Relaxed structures: PoHgSe2

Sheets with different numbers of (100) layers were taken from layered PoHgSe2, stacked as in the bulk. Indices refer to the conventional cell of the ordered crystal (C2/m). Each sheet stands free in vacuum, and its atoms and in-plane lattice relaxed.

PoHgSe2 (C2/m), relaxed in rVV10 (our DFT code):
{"group": "C2/m", "cell": {"a": 7.897, "b": 4.181, "c": 7.596, "beta": 107.86}, "sites": [["Hg", "2a", 0, 0, 0], ["Po", "2d", 0, 0.5, 0.5], ["Se", "4i", 0.1806, 0, 0.7641]]}

PoHgSe2 (C2/m), relaxed in r2SCAN+D3(BJ) (our DFT code):
{"group": "C2/m", "cell": {"a": 7.871, "b": 4.083, "c": 7.531, "beta": 108.77}, "sites": [["Hg", "2a", 0, 0, 0], ["Po", "2d", 0, 0.5, 0.5], ["Se", "4i", 0.1715, 0, 0.7685]]}

A sheet of PoHgSe2 (C2/m), 1 layer, relaxed in HSE06+D3 (VASP):
4
Lattice="4.0674 0 0 0 6.6922 0 0 0 15.7448" pbc="T T F"
Se 0 1.941 6.368
Hg 0 0 7.872
Po 2.034 3.346 7.872
Se 0 4.752 9.377

A sheet of PoHgSe2 (C2/m), 1 layer, relaxed in rVV10 (our DFT code):
4
Lattice="4.1212 0 0 0 6.6589 0 0 0 15.7448" pbc="T T F"
Se 0 1.931 6.278
Hg 0 0 7.872
Po 2.061 3.329 7.872
Se 0 4.728 9.467

A sheet of PoHgSe2 (C2/m), 1 layer, relaxed in r2SCAN+D3(BJ) (our DFT code):
4
Lattice="4.0634 0 0 0 6.5529 0 0 0 15.7448" pbc="T T F"
Se 0 1.893 6.313
Hg 0 0 7.872
Po 2.032 3.276 7.872
Se 0 4.66 9.432

A sheet of PoHgSe2 (C2/m), 2 layers, relaxed in HSE06+D3 (VASP):
8
Lattice="4.0529 0 0 0 7.2791 0 0 0 19.5193" pbc="T T F"
Se 0 2.076 6.428
Po 2.026 3.631 7.711
Hg 0 0.066 7.894
Se 0 5.165 9.1
Se 2.026 0.972 10.42
Hg 2.026 6.07 11.625
Po 0 2.506 11.808
Se 2.026 4.061 13.091

A sheet of PoHgSe2 (C2/m), 2 layers, relaxed in rVV10 (our DFT code):
8
Lattice="4.1314 0 0 0 7.3495 0 0 0 19.5193" pbc="T T F"
Se 0 2.055 6.37
Po 2.066 3.621 7.723
Hg 0 0.004 7.9
Se 0 5.146 9.201
Se 2.066 1.05 10.318
Hg 2.066 6.191 11.619
Po 0 2.575 11.796
Se 2.066 4.14 13.15

A sheet of PoHgSe2 (C2/m), 2 layers, relaxed in r2SCAN+D3(BJ) (our DFT code):
8
Lattice="4.0537 0 0 0 7.2685 0 0 0 19.5193" pbc="T T F"
Se 0 2.056 6.434
Po 2.027 3.624 7.734
Hg 0 0.059 7.923
Se 0 5.155 9.156
Se 2.027 0.972 10.363
Hg 2.027 6.069 11.596
Po 0 2.503 11.785
Se 2.027 4.071 13.085

A sheet of PoHgSe2 (C2/m), 3 layers, relaxed in HSE06+D3 (VASP):
12
Lattice="4.0562 0 0 0 7.3601 0 0 0 23.2937" pbc="T T F"
Se 0 2.12 6.407
Po 2.028 3.692 7.677
Hg 0 0.074 7.827
Se 0 5.253 9.033
Se 2.028 0.982 10.344
Po 0 2.525 11.647
Hg 2.028 6.205 11.647
Se 2.028 4.068 12.95
Se 0 7.156 14.26
Hg 0 4.975 15.467
Po 2.028 1.357 15.617
Se 0 2.93 16.887

A sheet of PoHgSe2 (C2/m), 3 layers, relaxed in rVV10 (our DFT code):
12
Lattice="4.1477 0 0 0 7.4354 0 0 0 23.2937" pbc="T T F"
Se 0 2.077 6.378
Po 2.074 3.661 7.707
Hg 0 7.427 7.874
Se 0 5.206 9.167
Se 2.074 1.017 10.254
Po 0 2.55 11.647
Hg 2.074 6.268 11.647
Se 2.074 4.083 13.039
Se 0 7.33 14.126
Hg 0 5.109 15.419
Po 2.074 1.439 15.587
Se 0 3.024 16.916

A sheet of PoHgSe2 (C2/m), 3 layers, relaxed in r2SCAN+D3(BJ) (our DFT code):
12
Lattice="4.0614 0 0 0 7.3696 0 0 0 23.2937" pbc="T T F"
Se 0 2.114 6.463
Po 2.031 3.704 7.74
Hg 0 0.077 7.905
Se 0 5.266 9.13
Se 2.031 0.98 10.323
Po 0 2.528 11.647
Hg 2.031 6.213 11.647
Se 2.031 4.076 12.971
Se 0 7.159 14.164
Hg 0 4.979 15.389
Po 2.031 1.352 15.553
Se 0 2.942 16.831

A sheet of PoHgSe2 (C2/m), 4 layers, relaxed in HSE06+D3 (VASP):
16
Lattice="4.0568 0 0 0 7.3975 0 0 0 27.0682" pbc="T T F"
Se 0 2.157 6.377
Po 2.028 3.736 7.635
Hg 0 0.106 7.791
Se 0 5.31 8.981
Se 2.028 1.009 10.296
Po 0 2.568 11.598
Hg 2.028 6.244 11.561
Se 2.028 4.118 12.885
Se 0 7.193 14.183
Po 2.028 1.345 15.471
Hg 0 5.067 15.507
Se 0 2.905 16.772
Se 2.028 6.001 18.087
Hg 2.028 3.808 19.278
Po 0 0.178 19.433
Se 2.028 1.757 20.692

A sheet of PoHgSe2 (C2/m), 4 layers, relaxed in rVV10 (our DFT code):
16
Lattice="4.1582 0 0 0 7.4798 0 0 0 27.0682" pbc="T T F"
Se 0 2.103 6.396
Po 2.079 3.687 7.714
Hg 0 0.003 7.878
Se 0 5.25 9.156
Se 2.079 1.022 10.244
Po 0 2.574 11.625
Hg 2.079 6.294 11.613
Se 2.079 4.108 13.017
Se 0 7.328 14.051
Po 2.079 1.383 15.443
Hg 0 5.143 15.455
Se 0 2.935 16.824
Se 2.079 6.187 17.912
Hg 2.079 3.954 19.19
Po 0 0.27 19.354
Se 2.079 1.855 20.673

A sheet of PoHgSe2 (C2/m), 4 layers, relaxed in r2SCAN+D3(BJ) (our DFT code):
16
Lattice="4.0662 0 0 0 7.4183 0 0 0 27.0682" pbc="T T F"
Se 0 2.166 6.495
Po 2.033 3.763 7.758
Hg 0 0.119 7.925
Se 0 5.344 9.13
Se 2.033 1.016 10.328
Po 0 2.583 11.643
Hg 2.033 6.27 11.614
Se 2.033 4.137 12.954
Se 0 7.206 14.114
Po 2.033 1.341 15.425
Hg 0 5.073 15.454
Se 0 2.909 16.74
Se 2.033 5.999 17.938
Hg 2.033 3.805 19.143
Po 0 0.161 19.31
Se 2.033 1.759 20.573
